Relaxed structures from a DFT study of As on Ga's site at the Ga core of the 90° Shockley partial in GaAs (F-43m)

They can include metastable forms and reference structures, such as a clean host or a free molecule. Learned potentials proposed many of the starting structures, and made any amorphous part.

The defect in the dipole's cell (As289Ga287, charge +3, net moment 1 μB), relaxed in r2SCAN:
576
Lattice="19.6274 -19.6999 0.0151 21.968 19.6999 -0.0305 0 0 16.0337" pbc="T T T"
Ga 22.718 -15.989 0.012
As 15.679 -13.532 0.009
As 22.618 -13.535 0.007
Ga 17.998 -12.708 0.01
As 10.981 -10.259 0.02
As 17.967 -10.247 0.006
Ga 20.287 -9.434 0.004
As 20.325 -6.974 0.003
As 27.201 -6.989 -0.002
Ga 22.643 -6.153 0
Ga 29.506 -6.204 0.017
Ga 8.596 -6.132 0.014
As 8.498 -3.668 0.016
As 15.835 -3.694 -0.003
As 22.767 -3.692 -0.003
As 29.564 -3.747 0.011
Ga 3.809 -2.871 0.014
Ga 18.203 -2.879 -0.003
As 18.568 -0.432 -0.002
Ga 1.105 0.421 0.017
As 35.448 2.823 0.001
As 21.16 2.877 -0.008
As 14.361 2.991 -0.009
Ga 16.701 3.735 -0.002
Ga 23.495 3.715 -0.01
Ga 37.757 3.71 -0.014
As 30.605 6.101 0.029
As 16.698 6.169 0.003
As 23.592 6.167 -0.005
Ga 32.941 6.95 -0.002
Ga 19.007 6.982 -0.004
Ga 25.923 6.977 0
As 12.135 9.409 -0.012
As 19.021 9.428 0.001
As 25.952 9.438 -0.003
Ga 14.432 10.205 0.025
Ga 21.322 10.26 -0.008
Ga 28.278 10.255 0.009
As 21.281 12.716 -0.011
As 28.248 12.722 -0.007
Ga 16.691 13.462 -0.011
Ga 23.585 13.539 -0.014
As 23.473 15.996 -0.023
Ga 18.851 16.797 -0.022
As 3.453 -0.418 0.076
Ga 7.91 0.416 0.067
Ga 30.593 3.615 0.083
As 14.406 12.641 0.067
Ga 31.875 -3.019 0.214
As 13.886 0.596 0.175
As 32.434 -0.63 0.723
Ga 11.297 0.629 1.517
As 34.727 -0.621 1.739
Ga 12.17 -6.088 1.944
As 12.216 -3.593 1.857
As 28.793 -0.479 1.946
Ga 24.342 0.429 1.93
As 10.948 2.996 1.904
Ga 8.69 7.02 1.949
As 16.983 -16.816 2.01
Ga 19.284 -15.98 2.015
As 19.167 -13.529 2.012
As 26.037 -13.501 1.991
Ga 14.471 -12.749 2.015
Ga 21.47 -12.71 2.009
As 14.466 -10.265 2.008
As 21.437 -10.256 2.006
As 28.304 -10.253 1.99
Ga 30.615 -9.509 2.001
Ga 9.817 -9.405 2.028
Ga 16.799 -9.438 2.014
Ga 23.737 -9.43 2.006
As 30.607 -7.084 2.007
As 16.842 -6.965 2.017
As 23.768 -6.979 2.004
As 9.822 -6.91 2.015
Ga 19.18 -6.158 2.008
Ga 26.073 -6.174 1.999
As 5.023 -3.674 2.026
As 19.311 -3.694 2.013
As 26.167 -3.718 1.996
Ga 35.107 -3.04 2.006
Ga 21.652 -2.859 1.998
Ga 28.472 -2.935 2.011
Ga 14.638 -2.847 1.951
As 15.196 -0.377 2.013
As 21.984 -0.411 1.983
Ga 39.275 0.432 1.969
Ga 17.534 0.455 1.995
As 4.233 2.875 2.001
As 17.742 2.892 2.016
As 24.647 2.874 1.985
Ga 34.158 3.57 2.006
Ga 20.058 3.716 2.001
Ga 27.021 3.67 1.995
Ga 6.481 3.764 1.967
Ga 13.222 3.807 2.011
As 27.094 6.138 1.998
As 34.103 6.07 1.993
As 13.274 6.223 1.99
As 20.136 6.164 2.002
Ga 29.442 6.938 2.039
Ga 15.581 6.984 2.013
Ga 22.449 6.994 1.999
As 15.582 9.415 2.023
As 22.477 9.449 1.999
As 29.464 9.426 2.013
Ga 17.875 10.239 2.006
Ga 24.793 10.27 1.999
As 17.834 12.685 2.005
As 24.763 12.732 1.994
Ga 20.119 13.522 1.994
Ga 27.08 13.562 2
As 20.006 15.976 1.982
Ga 22.286 16.814 1.979
As 21.966 19.272 1.984
Ga 32.892 -6.305 2.114
Ga 7.338 -2.803 2.06
Ga 4.639 0.429 2.064
As 31.713 2.768 2.136
As 32.856 -3.875 2.239
As 7.032 -0.346 2.201
Ga 31.038 0.394 2.453
As 11.766 -0.398 3.698
Ga 11.153 -2.812 3.921
As 38.08 -0.431 3.912
Ga 27.651 0.404 3.901
Ga 35.694 0.414 3.876
As 9.841 6.247 3.946
As 20.437 -16.821 4.018
Ga 22.724 -15.986 4.021
As 15.676 -13.543 4.014
As 22.613 -13.539 4.014
Ga 17.996 -12.716 4.014
Ga 24.901 -12.714 4.01
As 10.983 -10.267 4.025
As 17.969 -10.255 4.013
As 24.862 -10.271 4.008
Ga 27.156 -9.474 3.999
Ga 13.305 -9.399 4.005
Ga 20.288 -9.439 4.01
As 20.327 -6.981 4.009
As 27.157 -7.043 4.004
As 13.322 -6.904 3.984
Ga 29.468 -6.337 4.01
Ga 22.641 -6.154 4.005
Ga 15.672 -6.103 4.004
Ga 8.668 -6.026 4.028
As 29.461 -3.923 3.999
As 36.239 -3.771 4.029
As 22.761 -3.698 4.001
As 15.767 -3.614 4.012
As 8.682 -3.511 4.03
Ga 3.786 -2.881 4.019
Ga 18.163 -2.85 4.006
Ga 25.078 -2.876 3.996
As 3.451 -0.424 4.021
As 25.351 -0.423 3.971
Ga 1.127 0.426 3.996
Ga 14.049 0.449 4.044
Ga 20.868 0.429 4.005
As 28.156 2.826 4.022
As 14.304 2.893 3.982
As 21.164 2.875 4.002
As 35.419 2.855 3.994
As 7.563 2.994 3.995
Ga 16.607 3.709 4.015
Ga 23.502 3.707 3.993
Ga 37.755 3.699 3.977
Ga 9.831 3.828 3.977
As 16.689 6.152 4.015
As 23.601 6.167 3.998
Ga 32.943 6.938 4.007
Ga 12.139 7.01 4.004
Ga 18.995 6.972 4.007
Ga 25.934 6.986 3.999
As 12.133 9.435 4.004
As 19.017 9.419 4.006
As 25.972 9.456 3.999
Ga 14.441 10.193 4.037
Ga 21.316 10.254 4.004
Ga 28.303 10.292 4.009
As 21.275 12.708 3.999
As 28.304 12.778 3.998
Ga 16.691 13.479 4.017
Ga 23.577 13.531 3.995
As 23.458 15.987 3.986
Ga 18.853 16.817 3.979
As 18.497 -0.404 4.051
Ga 30.577 3.608 4.131
As 30.6 6.094 4.071
As 14.424 12.62 4.076
Ga 31.67 -3.047 4.242
Ga 8.044 0.607 4.285
As 31.156 -0.643 4.771
Ga 10.283 0.615 5.358
As 28.853 -0.628 5.76
As 34.781 -0.484 5.924
Ga 39.25 0.421 5.926
As 10.945 2.924 5.922
As 16.961 -16.824 6.015
Ga 19.269 -15.991 6.02
As 19.157 -13.536 6.022
As 26.038 -13.499 6.027
Ga 14.509 -12.704 6.018
Ga 21.463 -12.718 6.021
As 21.428 -10.263 6.018
As 28.307 -10.255 6.002
As 14.484 -10.234 6.006
Ga 30.612 -9.488 6.027
Ga 9.818 -9.406 6.029
Ga 16.811 -9.416 6.009
Ga 23.729 -9.441 6.011
As 30.606 -7.06 6.035
As 23.753 -6.992 6.012
As 9.826 -6.912 6.028
As 16.846 -6.948 6
Ga 26.059 -6.203 6.01
Ga 12.169 -6.071 6.008
Ga 19.183 -6.149 6.008
As 26.127 -3.758 6.009
As 4.999 -3.702 6.015
As 19.31 -3.691 6.002
As 12.223 -3.575 6.008
Ga 28.428 -3.032 5.985
Ga 21.65 -2.861 6.004
Ga 35.081 -2.947 6.016
Ga 7.305 -2.824 6.021
As 21.973 -0.414 6.005
Ga 24.302 0.44 5.99
As 4.226 2.883 6.014
As 17.708 2.87 6.014
As 24.626 2.883 6.005
Ga 13.228 3.736 5.992
Ga 20.03 3.699 6.003
Ga 26.985 3.697 5.998
Ga 34.239 3.687 6.036
Ga 6.487 3.766 6.025
As 13.261 6.173 5.996
As 20.131 6.153 6.008
As 27.082 6.158 6.011
As 34.157 6.15 6.01
Ga 8.7 7.012 5.971
Ga 15.561 6.97 6.022
Ga 22.446 6.981 6.002
Ga 29.425 6.967 6.047
As 15.578 9.406 6.038
As 22.475 9.438 6.005
As 29.458 9.445 6.021
Ga 17.875 10.225 6.011
Ga 24.791 10.256 6.003
As 17.843 12.668 6.009
As 24.754 12.716 5.998
Ga 20.121 13.53 6
Ga 27.07 13.54 5.997
As 20.008 15.987 5.987
Ga 22.29 16.825 5.989
As 21.979 19.285 5.964
Ga 32.901 -6.293 6.091
Ga 14.63 -2.79 6.051
As 6.759 -0.409 6.106
Ga 4.47 0.428 6.055
Ga 17.334 0.432 6.062
As 31.913 2.82 6.15
As 32.869 -3.861 6.171
As 14.935 -0.337 6.175
Ga 32.555 0.439 6.458
As 10.194 -0.398 7.662
Ga 10.816 -2.794 7.919
As 25.503 -0.421 7.931
Ga 27.902 0.416 7.893
Ga 35.934 0.389 7.88
Ga 9.864 3.782 7.936
As 20.429 -16.822 8.026
Ga 22.717 -15.988 8.03
As 15.679 -13.53 8.026
As 22.619 -13.534 8.025
Ga 17.996 -12.702 8.027
Ga 24.898 -12.673 8.019
As 10.981 -10.257 8.037
As 17.964 -10.238 8.022
As 24.876 -10.233 8.017
Ga 13.312 -9.423 8.014
Ga 20.284 -9.43 8.021
Ga 27.18 -9.434 8.006
As 20.319 -6.969 8.018
As 27.201 -6.989 8.015
As 13.352 -6.945 7.991
Ga 22.639 -6.15 8.016
Ga 29.508 -6.208 8.034
Ga 8.597 -6.129 8.033
Ga 15.697 -6.141 8.014
As 29.565 -3.75 8.028
As 36.23 -3.796 8.003
As 8.503 -3.666 8.035
As 15.824 -3.679 8.008
As 22.76 -3.689 8.012
Ga 3.812 -2.87 8.031
Ga 18.186 -2.868 8.013
Ga 25.083 -2.863 8.007
As 18.528 -0.423 8.008
As 38.232 -0.438 7.964
Ga 1.105 0.422 8.034
Ga 20.857 0.429 7.995
As 35.449 2.824 8.018
As 7.622 2.887 8.003
As 21.15 2.875 8.009
As 28.191 2.854 7.979
As 14.364 3.001 8.011
Ga 23.485 3.713 8.007
Ga 37.758 3.712 8.003
Ga 16.65 3.763 8.013
As 30.605 6.102 8.045
As 9.838 6.21 7.965
As 16.717 6.192 8.021
As 23.589 6.166 8.012
Ga 12.135 6.989 7.997
Ga 19.014 6.999 8.013
Ga 25.921 6.976 8.016
Ga 32.941 6.952 8.015
As 12.135 9.413 8.005
As 19.029 9.442 8.018
As 25.952 9.437 8.014
Ga 14.432 10.208 8.043
Ga 21.328 10.267 8.009
Ga 28.278 10.255 8.026
As 21.285 12.722 8.006
As 28.249 12.723 8.01
Ga 16.691 13.464 8.006
Ga 23.588 13.543 8.003
As 23.475 16 7.994
Ga 18.852 16.798 7.995
As 3.453 -0.417 8.092
Ga 7.898 0.417 8.088
Ga 30.593 3.616 8.099
As 14.406 12.644 8.084
Ga 31.875 -3.02 8.231
Ga 13.888 0.623 8.266
As 32.434 -0.63 8.74
Ga 11.626 0.617 9.341
As 34.728 -0.621 9.756
As 12.232 -3.576 9.873
Ga 24.335 0.429 9.943
As 10.964 2.933 9.918
As 16.983 -16.816 10.027
Ga 19.284 -15.979 10.032
As 19.166 -13.527 10.027
As 26.041 -13.502 10.008
Ga 14.471 -12.747 10.032
Ga 21.47 -12.709 10.026
As 14.466 -10.262 10.025
As 21.436 -10.255 10.022
As 28.305 -10.255 10.006
Ga 30.616 -9.512 10.022
Ga 9.818 -9.4 10.045
Ga 16.796 -9.429 10.031
Ga 23.737 -9.43 10.022
As 30.608 -7.087 10.026
As 16.835 -6.954 10.035
As 23.767 -6.978 10.019
As 9.827 -6.905 10.032
Ga 19.175 -6.152 10.026
Ga 26.072 -6.174 10.015
Ga 12.172 -6.066 9.961
As 5.024 -3.674 10.043
As 19.302 -3.69 10.027
As 26.165 -3.718 10.011
Ga 35.108 -3.04 10.024
Ga 21.644 -2.857 10.015
Ga 28.472 -2.937 10.026
Ga 14.665 -2.82 9.991
As 28.793 -0.48 9.96
As 21.975 -0.409 9.991
Ga 17.496 0.43 10.031
Ga 39.276 0.433 9.987
As 4.232 2.874 10.018
As 17.726 2.878 10.014
As 24.645 2.875 9.999
Ga 34.159 3.57 10.023
Ga 20.036 3.71 10.014
Ga 27.02 3.67 10.01
Ga 6.482 3.762 9.979
Ga 13.206 3.831 9.977
As 27.093 6.138 10.015
As 34.103 6.071 10.01
As 13.272 6.241 10.019
As 20.136 6.16 10.016
Ga 8.696 7.018 9.962
Ga 15.579 6.992 10.022
Ga 22.447 6.992 10.016
As 15.584 9.423 10.041
As 22.477 9.448 10.016
As 29.465 9.428 10.029
Ga 17.877 10.244 10.022
Ga 24.793 10.27 10.016
As 17.835 12.689 10.022
As 24.764 12.732 10.011
Ga 20.121 13.525 10.011
Ga 27.081 13.562 10.017
As 20.008 15.978 9.999
Ga 22.288 16.816 9.997
As 21.968 19.273 10.002
Ga 32.892 -6.305 10.132
Ga 7.342 -2.804 10.078
As 15.199 -0.406 10.077
Ga 4.636 0.429 10.082
Ga 29.442 6.939 10.055
As 7.027 -0.35 10.221
As 31.713 2.768 10.152
As 32.856 -3.875 10.256
Ga 31.037 0.394 10.468
As 11.756 -0.37 11.671
Ga 11.167 -2.771 11.928
As 38.08 -0.431 11.929
Ga 27.651 0.403 11.914
Ga 35.694 0.414 11.893
Ga 9.843 3.818 11.936
As 20.437 -16.821 12.035
Ga 22.724 -15.988 12.038
As 15.676 -13.543 12.03
As 22.613 -13.54 12.031
Ga 17.996 -12.716 12.03
Ga 24.901 -12.716 12.024
As 10.983 -10.267 12.041
As 17.969 -10.255 12.027
As 24.862 -10.272 12.024
Ga 27.156 -9.475 12.013
Ga 13.304 -9.398 12.021
Ga 20.287 -9.439 12.026
As 20.326 -6.981 12.023
As 27.157 -7.043 12.02
As 13.322 -6.903 11.999
Ga 29.467 -6.337 12.027
Ga 22.64 -6.154 12.021
Ga 15.674 -6.111 12.041
Ga 8.671 -6.019 12.041
As 29.46 -3.923 12.016
As 36.239 -3.771 12.047
As 22.76 -3.698 12.015
As 15.771 -3.626 12.047
As 8.693 -3.505 12.046
Ga 3.787 -2.881 12.035
Ga 18.165 -2.854 12.031
Ga 25.078 -2.876 12.012
As 3.453 -0.424 12.042
As 25.35 -0.423 11.983
Ga 1.128 0.426 12.015
Ga 14.034 0.434 12.046
Ga 20.891 0.43 12.027
As 28.156 2.826 12.037
As 14.298 2.884 11.963
As 21.168 2.877 12.011
As 35.419 2.855 12.011
As 7.567 2.993 12.008
Ga 16.597 3.704 12.004
Ga 23.504 3.709 12.007
Ga 37.755 3.699 11.993
As 16.689 6.149 12.024
As 9.841 6.24 11.961
As 23.603 6.168 12.014
Ga 32.943 6.938 12.023
Ga 12.136 7.009 12.023
Ga 18.994 6.97 12.017
Ga 25.935 6.988 12.016
As 12.132 9.434 12.031
As 19.016 9.418 12.021
As 25.973 9.457 12.016
Ga 21.316 10.254 12.019
Ga 28.304 10.294 12.025
As 21.276 12.708 12.015
As 28.306 12.78 12.015
Ga 16.691 13.479 12.034
Ga 23.578 13.531 12.012
As 23.458 15.987 12.003
Ga 18.853 16.817 11.996
As 18.531 -0.41 12.064
Ga 30.577 3.608 12.147
As 30.6 6.094 12.087
Ga 14.441 10.193 12.054
As 14.424 12.62 12.095
Ga 31.67 -3.047 12.259
Ga 8.043 0.608 12.295
As 31.155 -0.643 12.786
Ga 10.304 0.627 13.33
As 28.852 -0.627 13.775
As 34.781 -0.484 13.941
Ga 39.25 0.421 13.943
As 10.923 2.933 13.924
Ga 13.203 3.71 13.947
As 16.96 -16.824 14.032
Ga 19.269 -15.992 14.037
As 19.157 -13.537 14.038
As 26.038 -13.5 14.043
Ga 14.508 -12.707 14.034
Ga 21.463 -12.719 14.037
As 21.428 -10.264 14.033
As 28.306 -10.254 14.019
As 14.485 -10.237 14.021
Ga 30.609 -9.485 14.046
Ga 9.818 -9.408 14.045
Ga 16.814 -9.428 14.03
Ga 23.729 -9.442 14.026
As 16.854 -6.963 14.023
As 23.754 -6.993 14.027
As 9.825 -6.912 14.043
Ga 19.189 -6.157 14.027
Ga 26.059 -6.204 14.026
Ga 12.169 -6.079 14.023
As 26.127 -3.758 14.025
As 4.999 -3.702 14.032
As 19.319 -3.697 14.02
As 12.208 -3.579 14.022
Ga 28.428 -3.031 14.001
Ga 21.66 -2.864 14.022
Ga 35.08 -2.947 14.033
Ga 7.305 -2.828 14.028
As 21.994 -0.417 14.024
Ga 24.317 0.441 14.008
As 4.23 2.881 14.031
As 17.727 2.889 14.01
As 24.63 2.884 14.02
Ga 20.055 3.708 14.015
Ga 26.988 3.698 14.014
Ga 6.489 3.764 14.034
As 34.156 6.149 14.026
As 13.266 6.152 14.021
As 20.134 6.159 14.022
As 27.083 6.158 14.028
Ga 8.697 7.014 13.977
Ga 15.562 6.962 14.027
Ga 22.45 6.984 14.019
As 22.475 9.439 14.021
As 29.459 9.445 14.037
Ga 17.874 10.22 14.027
Ga 24.792 10.257 14.02
As 17.842 12.664 14.026
As 24.755 12.717 14.015
Ga 20.12 13.528 14.017
Ga 27.07 13.54 14.013
As 20.007 15.986 14.005
Ga 22.289 16.824 14.005
As 21.978 19.284 13.982
As 30.605 -7.057 14.054
Ga 32.9 -6.293 14.108
Ga 14.611 -2.841 14.091
As 6.77 -0.41 14.123
Ga 4.477 0.423 14.076
Ga 17.44 0.46 14.081
Ga 34.238 3.686 14.053
Ga 29.427 6.967 14.064
As 15.577 9.399 14.055
As 32.868 -3.861 14.188
As 15.026 -0.35 14.169
As 31.912 2.82 14.166
Ga 32.554 0.439 14.474
As 10.233 -0.399 15.659
Ga 10.811 -2.812 15.942
Ga 27.907 0.416 15.911
Ga 35.933 0.388 15.896
Ga 9.842 3.801 15.924
As 20.43 -16.822 16.043
Ga 24.897 -12.674 16.034
As 24.875 -10.233 16.033
Ga 13.313 -9.431 16.03
Ga 27.178 -9.434 16.023
As 13.352 -6.953 16.006
Ga 15.7 -6.162 16.033
As 36.23 -3.798 16.02
Ga 25.088 -2.863 16.024
As 25.511 -0.422 15.951
As 38.23 -0.439 15.981
Ga 20.892 0.431 16.016
As 7.619 2.885 16.021
As 28.192 2.855 15.997
As 9.833 6.222 15.98
Ga 12.132 6.984 16.009
